Relaxed structures from a DFT study of these cases:
- a 2-atom Mo cluster on bare RuO2(110)
- a single Mo adatom on bare RuO2(110)
- a 3-atom Mo cluster on bare RuO2(110)
- a 4-atom Mo cluster on bare RuO2(110)
- a 5-atom Mo cluster on bare RuO2(110)
- a 6-atom Mo cluster on bare RuO2(110)

They can include metastable forms and reference structures, such as a clean host or a free molecule. Learned potentials proposed many of the starting structures, and made any amorphous part.

A slab (Mo5O72Ru36, net moment 4 μB), relaxed in PBEsol with the first 36 atoms held:
113
Lattice="11.253 0 0 -4.1649 10.4539 0 0 0 27.3" pbc="T T F"
O 0 0 2
O 8.684 1.742 2
O 6.114 3.484 2
O 3.544 5.227 2
O 0.975 6.969 2
O -1.595 8.711 2
O 2.367 0.725 3.229
Ru 4.342 0.871 3.229
Ru 9.968 0.871 3.229
O 6.316 1.017 3.229
O -0.202 2.467 3.229
Ru 1.772 2.613 3.229
Ru 7.399 2.613 3.229
O 3.747 2.759 3.229
O 8.481 4.21 3.229
Ru -0.797 4.356 3.229
Ru 4.829 4.356 3.229
O 1.177 4.502 3.229
O 5.912 5.952 3.229
Ru 2.259 6.098 3.229
Ru 7.886 6.098 3.229
O -1.393 6.244 3.229
O 3.342 7.694 3.229
Ru -0.31 7.84 3.229
Ru 5.316 7.84 3.229
O 7.291 7.986 3.229
O 0.772 9.437 3.229
Ru -2.88 9.582 3.229
Ru 2.747 9.582 3.229
O 4.721 9.728 3.229
O 0 0 4.457
O 8.684 1.742 4.457
O 6.114 3.484 4.457
O 3.544 5.227 4.457
O 0.975 6.969 4.457
O -1.595 8.711 4.457
O 4.342 0.871 5.098
O 1.756 2.624 5.101
O -0.812 4.365 5.111
O 7.886 6.098 5.127
O 5.331 7.83 5.111
O 2.763 9.571 5.101
Ru 3.04 1.753 6.293
Ru 0.475 3.493 6.32
Ru 4.044 8.703 6.321
Ru 1.479 10.442 6.294
Ru 11.245 0.004 6.4
O 1.962 0.136 6.368
O 6.721 1.606 6.367
Ru 8.692 1.738 6.4
O -0.599 1.884 6.373
O 4.144 3.353 6.367
Ru 6.117 3.489 6.364
O 8.093 3.618 6.375
O 1.572 5.085 6.373
Ru 3.537 5.233 6.4
Ru 9.166 5.23 6.351
O 5.505 5.372 6.374
O -0.986 6.823 6.375
Ru 0.982 6.963 6.4
Ru 6.606 6.966 6.351
O 2.947 7.11 6.373
O 7.679 8.578 6.375
Ru -1.598 8.706 6.365
O 0.375 8.842 6.367
O 5.117 10.312 6.373
O 4.342 0.871 7.45
O 1.757 2.624 7.513
O 2.763 9.571 7.513
O -0.802 4.358 7.576
O 7.886 6.098 7.606
O 5.32 7.837 7.576
O 6.199 3.61 8.266
O -1.68 8.586 8.266
O 11.183 0 8.367
O 8.752 1.741 8.367
O 3.518 5.29 8.367
O 1.001 6.904 8.366
O 2.352 0.731 9.236
O 6.33 1.01 9.236
O 3.734 2.77 9.236
O 0.783 9.425 9.236
Ru 4.341 0.871 9.389
Ru 1.713 2.652 9.507
Ru 7.449 2.681 9.464
Ru -0.804 4.359 9.452
Ru 4.873 4.427 9.465
Ru 7.885 6.098 9.509
Ru -0.355 7.767 9.463
Ru 5.321 7.836 9.452
Ru -2.931 9.515 9.465
Ru 2.803 9.543 9.508
Ru 9.968 0.871 9.66
O -0.22 2.5 9.679
O 8.502 4.242 9.668
O 1.14 4.505 9.678
O 5.932 5.983 9.668
Ru 2.259 6.097 9.66
O -1.415 6.212 9.667
O 3.377 7.69 9.679
O 7.269 7.954 9.667
O 4.737 9.695 9.678
O 0.352 0.237 10.945
O 5.932 3.216 10.925
O 3.452 4.811 10.948
O -1.416 8.975 10.918
O 8.331 1.5 10.953
O 1.067 7.386 10.951
Mo 2.306 0.572 11.175
Mo 6.383 1.173 11.175
Mo 3.865 2.874 11.175
Mo 0.65 9.318 11.175
Mo 4.34 0.87 12.734

A slab (Mo5O72Ru36, net moment 4.1 μB), relaxed in PBEsol with the first 36 atoms held:
113
Lattice="11.253 0 0 -4.1649 10.4539 0 0 0 27.3" pbc="T T F"
O 0 0 2
O 8.684 1.742 2
O 6.114 3.484 2
O 3.544 5.227 2
O 0.975 6.969 2
O -1.595 8.711 2
O 2.367 0.725 3.229
Ru 4.342 0.871 3.229
Ru 9.968 0.871 3.229
O 6.316 1.017 3.229
O -0.202 2.467 3.229
Ru 1.772 2.613 3.229
Ru 7.399 2.613 3.229
O 3.747 2.759 3.229
O 8.481 4.21 3.229
Ru -0.797 4.356 3.229
Ru 4.829 4.356 3.229
O 1.177 4.502 3.229
O 5.912 5.952 3.229
Ru 2.259 6.098 3.229
Ru 7.886 6.098 3.229
O -1.393 6.244 3.229
O 3.342 7.694 3.229
Ru -0.31 7.84 3.229
Ru 5.316 7.84 3.229
O 7.291 7.986 3.229
O 0.772 9.437 3.229
Ru -2.88 9.582 3.229
Ru 2.747 9.582 3.229
O 4.721 9.728 3.229
O 0 0 4.457
O 8.684 1.742 4.457
O 6.114 3.484 4.457
O 3.544 5.227 4.457
O 0.975 6.969 4.457
O -1.595 8.711 4.457
O 4.338 0.881 5.119
O 1.777 2.614 5.12
O -0.781 4.35 5.107
O 7.903 6.082 5.103
O 5.312 7.847 5.106
O 2.728 9.598 5.116
Ru 0.006 0.007 6.34
Ru 5.62 0.004 6.345
O 1.978 0.142 6.348
Ru 3.059 1.75 6.345
Ru 0.494 3.482 6.338
Ru -2.066 5.216 6.316
Ru 6.613 6.957 6.291
Ru 4.015 8.729 6.312
O 6.715 1.6 6.385
Ru 8.683 1.746 6.409
O -0.604 1.888 6.364
O 4.149 3.35 6.391
Ru 6.119 3.479 6.409
O 8.087 3.624 6.375
O 1.57 5.094 6.365
Ru 3.536 5.237 6.372
O 5.512 5.361 6.376
O -0.997 6.831 6.371
Ru 0.971 6.972 6.378
O 2.939 7.119 6.36
O 7.694 8.574 6.352
Ru -1.592 8.714 6.396
O 0.376 8.855 6.363
O 5.119 10.32 6.371
O 7.912 6.078 7.506
O 5.321 7.836 7.473
O 4.333 0.872 7.576
O 1.777 2.624 7.583
O -0.789 4.336 7.564
O 2.715 9.609 7.572
O 0.076 0.107 8.233
O 3.471 5.187 8.299
O 0.937 6.974 8.321
O -1.55 8.782 8.324
O 8.663 1.784 8.365
O 6.144 3.407 8.377
O 5.986 5.931 9.245
O 7.384 7.973 9.284
Ru -0.763 4.296 9.447
O 3.433 7.666 9.397
Ru 5.41 7.809 9.404
O 4.743 9.695 9.376
Ru 4.341 0.936 9.463
Ru 10.099 0.868 9.486
Ru 1.784 2.67 9.481
Ru 4.744 4.369 9.462
Ru 7.98 6.044 9.487
Ru -2.884 9.726 9.469
O 2.378 0.818 9.65
Ru 7.412 2.581 9.623
O 3.732 2.782 9.613
O 8.531 4.169 9.636
Ru 2.227 6.115 9.59
Ru -0.318 7.721 9.569
Ru 2.766 9.543 9.606
O 6.289 1.004 9.696
O -0.147 2.447 9.658
O 1.167 4.537 9.673
O -1.354 6.13 9.669
O 0.691 9.492 9.725
O 6.235 3.837 10.915
O -1.935 8.499 10.927
O 8.739 1.193 11.064
Mo 5.932 5.712 11.189
Mo 7.438 8.216 11.219
Mo 1.331 8.336 11.236
Mo 5.07 9.839 11.304
Mo 3.662 7.376 11.365
O 6.31 9.046 12.514
O 4.874 6.392 12.564
O 2.266 7.733 12.731

A slab (Mo5O72Ru36, net moment 5.7 μB), relaxed in r2SCAN+rVV10 with the first 36 atoms held:
113
Lattice="11.253 0 0 -4.1649 10.4539 0 0 0 27.3" pbc="T T F"
O 0 0 2
O 8.684 1.742 2
O 6.114 3.484 2
O 3.544 5.227 2
O 0.975 6.969 2
O -1.595 8.711 2
O 2.367 0.725 3.229
Ru 4.342 0.871 3.229
Ru 9.968 0.871 3.229
O 6.316 1.017 3.229
O -0.202 2.467 3.229
Ru 1.772 2.613 3.229
Ru 7.399 2.613 3.229
O 3.747 2.759 3.229
O 8.481 4.21 3.229
Ru -0.797 4.356 3.229
Ru 4.829 4.356 3.229
O 1.177 4.502 3.229
O 5.912 5.952 3.229
Ru 2.259 6.098 3.229
Ru 7.886 6.098 3.229
O -1.393 6.244 3.229
O 3.342 7.694 3.229
Ru -0.31 7.84 3.229
Ru 5.316 7.84 3.229
O 7.291 7.986 3.229
O 0.772 9.437 3.229
Ru -2.88 9.582 3.229
Ru 2.747 9.582 3.229
O 4.721 9.728 3.229
O 0 0 4.457
O 8.684 1.742 4.457
O 6.114 3.484 4.457
O 3.544 5.227 4.457
O 0.975 6.969 4.457
O -1.595 8.711 4.457
O 4.323 0.842 5.106
O 1.77 2.585 5.104
O -0.797 4.348 5.098
O 7.877 6.093 5.098
O 5.291 7.829 5.104
O 2.727 9.554 5.106
O 6.691 1.566 6.311
Ru 3.05 1.727 6.34
Ru 0.469 3.473 6.33
Ru -2.081 5.228 6.323
Ru 6.596 6.947 6.328
Ru 4.02 8.7 6.34
Ru 1.446 10.431 6.339
O 1.96 0.136 6.405
Ru 8.655 1.732 6.374
O -0.622 1.879 6.396
O 4.133 3.32 6.374
Ru 6.115 3.452 6.371
O 8.085 3.625 6.364
O 1.567 5.063 6.37
Ru 3.54 5.209 6.401
O 5.521 5.343 6.395
O -1.004 6.818 6.381
Ru 0.974 6.947 6.437
O 2.946 7.098 6.405
O 7.667 8.556 6.37
Ru -1.617 8.702 6.437
O 0.366 8.839 6.442
O 5.099 10.296 6.374
Ru 7.073 10.442 6.401
O -0.771 4.373 7.536
O 7.895 6.135 7.531
O 4.354 0.867 7.609
O 1.756 2.617 7.567
O 5.328 7.828 7.566
O 2.739 9.592 7.608
O 8.495 1.625 8.306
O 6.078 3.267 8.302
O 3.511 5.191 8.37
O 0.998 6.923 8.402
O -1.649 8.72 8.403
O 7.07 10.412 8.371
O -0.177 2.439 9.276
O 5.874 5.966 9.262
Ru 9.826 0.802 9.407
Ru 4.821 4.195 9.4
O 8.466 4.184 9.36
O -1.409 6.228 9.352
Ru 4.347 0.79 9.468
Ru 1.844 2.577 9.463
Ru -0.756 4.348 9.537
Ru 7.859 6.128 9.53
Ru 5.255 7.895 9.462
Ru 2.673 9.556 9.467
Ru 7.333 2.519 9.649
O 1.265 4.436 9.642
Ru -0.338 7.796 9.591
O 2.396 0.692 9.651
Ru 2.305 6.071 9.678
O 3.302 7.706 9.652
O 7.201 8.043 9.653
O 0.733 9.375 9.705
Ru -2.919 9.616 9.672
O 3.764 2.666 9.801
O 4.629 9.708 9.81
O 6.263 0.937 9.915
O 0.759 6.717 10.962
O -1.721 8.466 10.98
O 0.175 0.523 11.145
Mo -0.57 2.219 11.143
Mo 5.824 5.517 11.127
O 3.962 5.568 11.124
O 8.758 2.2 11.308
O 6.527 3.725 11.337
Mo 8.52 4.266 11.312
Mo -2.372 6.829 11.826
Mo -0.439 5.472 11.864

A slab (Mo5O72Ru36, net moment 4.2 μB), relaxed in r2SCAN+rVV10 with the first 36 atoms held:
113
Lattice="11.253 0 0 -4.1649 10.4539 0 0 0 27.3" pbc="T T F"
O 0 0 2
O 8.684 1.742 2
O 6.114 3.484 2
O 3.544 5.227 2
O 0.975 6.969 2
O -1.595 8.711 2
O 2.367 0.725 3.229
Ru 4.342 0.871 3.229
Ru 9.968 0.871 3.229
O 6.316 1.017 3.229
O -0.202 2.467 3.229
Ru 1.772 2.613 3.229
Ru 7.399 2.613 3.229
O 3.747 2.759 3.229
O 8.481 4.21 3.229
Ru -0.797 4.356 3.229
Ru 4.829 4.356 3.229
O 1.177 4.502 3.229
O 5.912 5.952 3.229
Ru 2.259 6.098 3.229
Ru 7.886 6.098 3.229
O -1.393 6.244 3.229
O 3.342 7.694 3.229
Ru -0.31 7.84 3.229
Ru 5.316 7.84 3.229
O 7.291 7.986 3.229
O 0.772 9.437 3.229
Ru -2.88 9.582 3.229
Ru 2.747 9.582 3.229
O 4.721 9.728 3.229
O 0 0 4.457
O 8.684 1.742 4.457
O 6.114 3.484 4.457
O 3.544 5.227 4.457
O 0.975 6.969 4.457
O -1.595 8.711 4.457
O 4.33 0.878 5.101
O 1.764 2.619 5.099
O -0.798 4.355 5.109
O 7.895 6.092 5.099
O 5.328 7.833 5.101
O 2.747 9.582 5.104
Ru 5.614 0.008 6.325
Ru 3.056 1.743 6.333
Ru 0.487 3.485 6.339
Ru -2.082 5.226 6.339
Ru 6.603 6.968 6.333
Ru 4.044 8.703 6.325
O 1.979 0.149 6.38
O 6.708 1.604 6.387
Ru 8.689 1.75 6.376
O -0.583 1.883 6.379
O 4.139 3.334 6.38
Ru 6.106 3.492 6.413
O 8.079 3.64 6.378
O 1.579 5.072 6.379
Ru 3.552 5.22 6.413
O 5.52 5.378 6.38
O -1.012 6.828 6.378
Ru 0.969 6.961 6.376
O 2.951 7.107 6.387
O 7.679 8.563 6.38
Ru -1.604 8.716 6.413
O 0.371 8.856 6.387
O 5.122 10.309 6.387
Ru -4.155 10.449 6.413
O 2.746 9.582 7.512
O 4.315 0.889 7.556
O 1.776 2.611 7.605
O -0.797 4.356 7.619
O 7.882 6.101 7.604
O 5.344 7.822 7.556
O 8.772 1.873 8.286
O 0.886 6.838 8.285
O 0.079 0.013 8.39
O 6.097 3.563 8.39
O 3.561 5.148 8.389
O -1.674 8.698 8.389
O 6.322 1.028 9.274
O 3.337 7.682 9.272
O 0.762 9.428 9.273
O 4.729 9.738 9.273
Ru 10.022 0.96 9.478
Ru 1.777 2.611 9.464
Ru 7.462 2.697 9.477
Ru -0.797 4.356 9.486
Ru 2.197 6.015 9.478
Ru 7.882 6.101 9.464
Ru -0.364 7.751 9.478
Ru 2.746 9.581 9.465
Ru 4.315 0.89 9.57
Ru 5.344 7.822 9.57
O 2.355 0.749 9.734
O 3.72 2.763 9.734
Ru 4.829 4.357 9.693
O 5.938 5.949 9.735
O 7.304 7.963 9.734
Ru -2.879 9.583 9.694
O -0.172 2.503 9.791
O 8.503 4.251 9.79
O 1.156 4.46 9.792
O -1.423 6.209 9.791
O 8.471 1.429 10.992
O 1.185 7.28 10.991
O 3.671 5.631 11.15
Mo 6.417 1.256 11.192
O 5.981 3.079 11.165
Mo 3.24 7.463 11.192
O -1.266 8.981 11.153
Mo 0.595 9.255 11.192
Mo 4.905 9.909 11.192
O 6.762 10.183 11.16
Mo 2.749 9.583 12.65

A slab (Mo5O72Ru36, net moment 4.9 μB), relaxed in RPBE with the first 36 atoms held:
113
Lattice="11.253 0 0 -4.1649 10.4539 0 0 0 27.3" pbc="T T F"
O 0 0 2
O 8.684 1.742 2
O 6.114 3.484 2
O 3.544 5.227 2
O 0.975 6.969 2
O -1.595 8.711 2
O 2.367 0.725 3.229
Ru 4.342 0.871 3.229
Ru 9.968 0.871 3.229
O 6.316 1.017 3.229
O -0.202 2.467 3.229
Ru 1.772 2.613 3.229
Ru 7.399 2.613 3.229
O 3.747 2.759 3.229
O 8.481 4.21 3.229
Ru -0.797 4.356 3.229
Ru 4.829 4.356 3.229
O 1.177 4.502 3.229
O 5.912 5.952 3.229
Ru 2.259 6.098 3.229
Ru 7.886 6.098 3.229
O -1.393 6.244 3.229
O 3.342 7.694 3.229
Ru -0.31 7.84 3.229
Ru 5.316 7.84 3.229
O 7.291 7.986 3.229
O 0.772 9.437 3.229
Ru -2.88 9.582 3.229
Ru 2.747 9.582 3.229
O 4.721 9.728 3.229
O 0 0 4.457
O 8.684 1.742 4.457
O 6.114 3.484 4.457
O 3.544 5.227 4.457
O 0.975 6.969 4.457
O -1.595 8.711 4.457
O 4.337 0.874 5.163
O 1.764 2.619 5.171
O -0.798 4.355 5.18
O 7.894 6.092 5.17
O 5.32 7.837 5.163
O 2.747 9.582 5.159
Ru 5.609 0.012 6.434
O 1.976 0.147 6.415
O 6.708 1.606 6.434
Ru 8.684 1.743 6.449
O -0.593 1.883 6.442
O 4.138 3.336 6.415
Ru 6.106 3.49 6.405
O 8.083 3.63 6.442
O 1.575 5.081 6.441
Ru 3.552 5.22 6.404
O 5.52 5.375 6.415
O -1.002 6.828 6.441
Ru 0.974 6.968 6.449
O 2.95 7.105 6.435
O 7.682 8.563 6.415
Ru -1.604 8.716 6.404
Ru 4.05 8.699 6.434
O 0.37 8.854 6.435
O 5.123 10.31 6.434
Ru -4.156 10.449 6.405
Ru 3.07 1.733 6.459
Ru 0.491 3.482 6.455
Ru 9.167 5.229 6.455
Ru 6.588 6.977 6.459
O 4.321 0.885 7.698
O 1.793 2.599 7.749
O -0.797 4.356 7.732
O 7.865 6.112 7.749
O 5.338 7.826 7.697
O 2.747 9.583 7.65
O 0.077 0.02 8.403
O 8.701 1.768 8.41
O 6.104 3.563 8.403
O 3.552 5.146 8.402
O 0.956 6.941 8.408
O -1.673 8.69 8.402
Ru 10.114 0.865 9.557
O 6.302 1.044 9.628
Ru 7.34 2.747 9.554
Ru 2.318 5.964 9.558
O 3.358 7.666 9.625
Ru -0.456 7.845 9.555
O 0.741 9.44 9.624
Ru 2.748 9.582 9.626
O 4.753 9.723 9.628
Ru 1.806 2.589 9.682
Ru -0.797 4.355 9.69
Ru 4.825 4.358 9.72
Ru 7.851 6.121 9.682
Ru -2.879 9.582 9.72
O -0.178 2.477 9.805
O 8.481 4.236 9.803
O 1.177 4.474 9.807
O -1.418 6.234 9.805
O 2.351 0.7 10.028
Ru 4.337 0.873 10.045
O 3.762 2.783 10.031
O 5.894 5.927 10.027
Ru 5.322 7.836 10.047
O 7.308 8.009 10.03
O 8.478 1.433 11.21
O 1.183 7.272 11.206
Mo 6.488 1.239 11.697
Mo 3.176 7.462 11.692
Mo 0.622 9.193 11.691
Mo 4.87 9.967 11.697
O 5.974 2.265 12.969
O 3.695 6.436 12.96
O -0.523 9.292 12.96
O 6.014 9.864 12.967
Mo 2.744 9.579 13.058

A slab (Mo6O72Ru36, net moment 2.5 μB), relaxed in PBEsol with the first 36 atoms held:
114
Lattice="11.253 0 0 -4.1649 10.4539 0 0 0 27.3" pbc="T T F"
O 0 0 2
O 8.684 1.742 2
O 6.114 3.484 2
O 3.544 5.227 2
O 0.975 6.969 2
O -1.595 8.711 2
O 2.367 0.725 3.229
Ru 4.342 0.871 3.229
Ru 9.968 0.871 3.229
O 6.316 1.017 3.229
O -0.202 2.467 3.229
Ru 1.772 2.613 3.229
Ru 7.399 2.613 3.229
O 3.747 2.759 3.229
O 8.481 4.21 3.229
Ru -0.797 4.356 3.229
Ru 4.829 4.356 3.229
O 1.177 4.502 3.229
O 5.912 5.952 3.229
Ru 2.259 6.098 3.229
Ru 7.886 6.098 3.229
O -1.393 6.244 3.229
O 3.342 7.694 3.229
Ru -0.31 7.84 3.229
Ru 5.316 7.84 3.229
O 7.291 7.986 3.229
O 0.772 9.437 3.229
Ru -2.88 9.582 3.229
Ru 2.747 9.582 3.229
O 4.721 9.728 3.229
O 0 0 4.457
O 8.684 1.742 4.457
O 6.114 3.484 4.457
O 3.544 5.227 4.457
O 0.975 6.969 4.457
O -1.595 8.711 4.457
O 4.336 0.865 5.1
O 1.754 2.619 5.101
O -0.8 4.351 5.11
O 7.899 6.084 5.101
O 5.313 7.832 5.101
O 2.736 9.567 5.112
Ru 3.046 1.742 6.29
Ru 0.477 3.484 6.323
Ru -2.077 5.218 6.322
Ru 6.606 6.96 6.291
Ru 4.024 8.702 6.312
Ru 1.456 10.443 6.313
O 1.964 0.135 6.383
O 6.712 1.597 6.369
Ru 8.68 1.736 6.383
O -0.601 1.871 6.377
O 4.138 3.34 6.362
Ru 6.106 3.478 6.397
O 8.075 3.619 6.381
O 1.576 5.082 6.376
Ru 3.543 5.218 6.405
O 5.513 5.359 6.375
O -1.001 6.828 6.381
Ru 0.969 6.96 6.387
O 2.938 7.099 6.384
O 7.686 8.566 6.357
Ru -1.603 8.707 6.408
O 0.369 8.842 6.381
O 5.114 10.31 6.372
Ru 7.085 10.444 6.398
O 4.332 0.894 7.478
O 1.765 2.618 7.527
O 7.894 6.094 7.526
O 5.342 7.84 7.478
O -0.796 4.357 7.571
O 2.754 9.594 7.55
O 8.735 1.815 8.322
O 6.076 3.468 8.34
O 0.929 6.902 8.338
O 7.088 10.418 8.341
O 3.555 5.175 8.359
O -1.647 8.704 8.365
O 3.343 7.713 9.307
O 0.783 9.449 9.316
Ru 4.22 0.942 9.429
O 6.294 1.042 9.434
Ru 1.728 2.622 9.392
Ru 7.911 6.06 9.39
Ru 5.421 7.753 9.435
O 4.752 9.717 9.445
Ru 10.016 0.941 9.529
Ru 7.445 2.683 9.528
Ru -0.799 4.354 9.457
Ru 2.229 6.034 9.542
Ru -0.358 7.789 9.546
Ru 2.76 9.603 9.539
O 2.246 0.756 9.598
O -0.189 2.504 9.557
O 3.653 2.78 9.628
O 8.509 4.236 9.559
Ru 4.829 4.301 9.615
O 5.986 5.851 9.592
O 7.34 7.905 9.632
Ru -2.934 9.561 9.621
O 1.148 4.466 9.657
O -1.415 6.204 9.656
O 8.825 1.954 10.861
O 5.954 3.209 10.948
O 1.134 7.196 10.881
O 3.595 5.223 11.044
O -1.624 8.738 11.035
O 6.883 10.199 10.951
Mo 3.86 7.109 11.084
Mo 0.027 9.7 11.099
Mo 6.001 1.291 11.342
Mo 5.079 9.538 11.357
Mo 2.036 8.581 11.887
Mo 8.07 0.85 12.22

A slab (Mo6O72Ru36, net moment 2.7 μB), relaxed in PBEsol with the first 36 atoms held:
114
Lattice="11.253 0 0 -4.1649 10.4539 0 0 0 27.3" pbc="T T F"
O 0 0 2
O 8.684 1.742 2
O 6.114 3.484 2
O 3.544 5.227 2
O 0.975 6.969 2
O -1.595 8.711 2
O 2.367 0.725 3.229
Ru 4.342 0.871 3.229
Ru 9.968 0.871 3.229
O 6.316 1.017 3.229
O -0.202 2.467 3.229
Ru 1.772 2.613 3.229
Ru 7.399 2.613 3.229
O 3.747 2.759 3.229
O 8.481 4.21 3.229
Ru -0.797 4.356 3.229
Ru 4.829 4.356 3.229
O 1.177 4.502 3.229
O 5.912 5.952 3.229
Ru 2.259 6.098 3.229
Ru 7.886 6.098 3.229
O -1.393 6.244 3.229
O 3.342 7.694 3.229
Ru -0.31 7.84 3.229
Ru 5.316 7.84 3.229
O 7.291 7.986 3.229
O 0.772 9.437 3.229
Ru -2.88 9.582 3.229
Ru 2.747 9.582 3.229
O 4.721 9.728 3.229
O 0 0 4.457
O 8.684 1.742 4.457
O 6.114 3.484 4.457
O 3.544 5.227 4.457
O 0.975 6.969 4.457
O -1.595 8.711 4.457
O 4.332 0.875 5.104
O 1.747 2.604 5.114
O -0.804 4.338 5.12
O 7.896 6.082 5.107
O 5.321 7.836 5.106
O 2.748 9.581 5.111
Ru 5.609 0.006 6.306
Ru 3.049 1.739 6.316
O 4.131 3.332 6.327
Ru 0.481 3.478 6.345
Ru 9.169 5.211 6.333
Ru 0.971 6.958 6.349
Ru 6.606 6.959 6.312
Ru 4.042 8.702 6.312
O 1.974 0.128 6.393
O 6.707 1.604 6.379
Ru 8.68 1.737 6.385
O -0.596 1.864 6.397
Ru 6.088 3.486 6.402
O 8.063 3.62 6.393
O 1.579 5.075 6.356
Ru 3.552 5.21 6.358
O 5.514 5.365 6.354
O -1.006 6.82 6.353
O 2.945 7.094 6.37
O 7.684 8.56 6.373
Ru -1.603 8.7 6.401
O 0.363 8.847 6.367
O 5.121 10.31 6.384
Ru -4.157 10.437 6.415
O 4.338 0.917 7.525
O 7.887 6.093 7.55
O 5.34 7.803 7.521
O 2.72 9.574 7.503
O 1.774 2.616 7.571
O -0.799 4.354 7.582
O 8.736 1.838 8.311
O 3.585 5.12 8.317
O 0.849 6.859 8.253
O 5.996 3.537 8.36
O -1.656 8.654 8.367
O -4.134 10.398 8.39
O 0.734 9.415 9.224
Ru 2.191 5.919 9.297
O 3.296 7.637 9.291
O 4.689 9.714 9.278
O 6.335 1.015 9.425
Ru 7.89 6.081 9.424
Ru 4.259 0.861 9.535
Ru 10.003 0.914 9.532
Ru 1.76 2.529 9.457
Ru 7.392 2.716 9.484
Ru -0.81 4.314 9.48
Ru -0.337 7.731 9.511
Ru 5.329 7.76 9.541
Ru 2.73 9.548 9.457
O -0.167 2.465 9.62
O 8.482 4.252 9.587
O 1.141 4.397 9.593
Ru -2.865 9.52 9.649
O 2.314 0.683 9.678
Ru 4.774 4.411 9.713
O 5.952 5.927 9.686
O -1.413 6.178 9.66
O 7.321 7.916 9.687
O 3.671 2.755 10.106
O 8.674 1.867 10.815
O 5.97 3.189 10.915
O 1.197 7.309 11.033
O -1.197 8.89 10.959
Mo 5.145 9.489 11.142
O 6.901 10.198 11.085
Mo 3.208 7.192 11.189
Mo 0.716 9.468 11.166
Mo 7.036 0.908 11.341
O 3.932 5.624 11.618
Mo 4.78 1.808 11.687
Mo 3.047 9.338 12.614

A slab (Mo6O72Ru36, net moment 2.8 μB), relaxed in PBEsol with the first 36 atoms held:
114
Lattice="11.253 0 0 -4.1649 10.4539 0 0 0 27.3" pbc="T T F"
O 0 0 2
O 8.684 1.742 2
O 6.114 3.484 2
O 3.544 5.227 2
O 0.975 6.969 2
O -1.595 8.711 2
O 2.367 0.725 3.229
Ru 4.342 0.871 3.229
Ru 9.968 0.871 3.229
O 6.316 1.017 3.229
O -0.202 2.467 3.229
Ru 1.772 2.613 3.229
Ru 7.399 2.613 3.229
O 3.747 2.759 3.229
O 8.481 4.21 3.229
Ru -0.797 4.356 3.229
Ru 4.829 4.356 3.229
O 1.177 4.502 3.229
O 5.912 5.952 3.229
Ru 2.259 6.098 3.229
Ru 7.886 6.098 3.229
O -1.393 6.244 3.229
O 3.342 7.694 3.229
Ru -0.31 7.84 3.229
Ru 5.316 7.84 3.229
O 7.291 7.986 3.229
O 0.772 9.437 3.229
Ru -2.88 9.582 3.229
Ru 2.747 9.582 3.229
O 4.721 9.728 3.229
O 0 0 4.457
O 8.684 1.742 4.457
O 6.114 3.484 4.457
O 3.544 5.227 4.457
O 0.975 6.969 4.457
O -1.595 8.711 4.457
O 4.35 0.878 5.103
O 1.762 2.635 5.102
O -0.806 4.386 5.115
O 7.897 6.112 5.123
O 5.338 7.838 5.11
O 2.766 9.58 5.104
Ru 3.046 1.758 6.293
O -0.59 1.895 6.337
Ru 0.48 3.5 6.314
O 8.097 3.632 6.348
Ru -2.079 5.24 6.349
Ru 6.614 6.974 6.341
Ru 4.049 8.712 6.316
Ru 1.478 10.45 6.297
Ru -0.002 0.018 6.398
O 1.967 0.151 6.364
O 6.728 1.612 6.373
Ru 8.702 1.749 6.374
O 4.151 3.355 6.378
Ru 6.127 3.494 6.365
O 1.583 5.093 6.39
Ru 3.55 5.238 6.403
O 5.517 5.378 6.362
O -0.979 6.837 6.402
Ru 0.991 6.973 6.415
O 2.957 7.117 6.369
O 7.684 8.592 6.386
Ru -1.596 8.725 6.386
O 0.38 8.854 6.375
O 5.123 10.322 6.377
O 4.344 0.88 7.468
O 1.724 2.621 7.514
O 2.771 9.567 7.515
O -0.809 4.348 7.581
O 7.89 6.1 7.591
O 5.334 7.845 7.558
O 8.802 1.824 8.327
O 6.238 3.645 8.271
O -1.674 8.65 8.304
O 11.205 0.072 8.359
O 3.574 5.299 8.366
O 1.036 6.957 8.379
O 6.389 1.044 9.253
O 3.809 2.784 9.257
O 0.798 9.443 9.288
O 2.41 0.711 9.433
Ru 4.398 0.889 9.433
Ru 7.516 2.733 9.439
Ru 5.355 7.849 9.435
Ru 1.817 2.664 9.51
Ru -0.722 4.385 9.47
Ru 4.923 4.434 9.509
Ru 7.929 6.129 9.492
Ru -0.341 7.803 9.528
Ru -2.951 9.579 9.51
Ru 2.832 9.579 9.513
Ru 9.914 0.871 9.604
Ru 2.32 6.12 9.648
O -1.365 6.215 9.613
O 7.285 7.986 9.592
O 4.748 9.717 9.622
O 8.569 4.287 9.676
O 1.192 4.567 9.663
O 5.967 6.003 9.657
O 3.421 7.704 9.673
O -0.168 2.465 10.103
O -1.638 8.744 10.797
O 5.983 3.259 10.945
O 3.508 4.823 10.928
O 1.129 7.333 10.923
O 8.36 1.544 10.966
Mo 6.403 1.317 11.201
Mo 3.74 2.818 11.232
Mo 1.033 9.293 11.22
Mo 2.844 0.184 11.446
O 0.768 0.301 11.48
Mo 1.164 2.161 11.688
Mo 4.591 0.752 12.914
